Relaxed crystal structures

LuCoSn (Pnma), relaxed in r2SCAN:
{"group": "Pnma", "cell": {"a": 7.116, "b": 4.528, "c": 7.389}, "sites": [["Lu", "4c", 0.0216, 0.25, 0.2152], ["Co", "4c", 0.341, 0.25, 0.9353], ["Sn", "4c", 0.2137, 0.25, 0.6024]]}
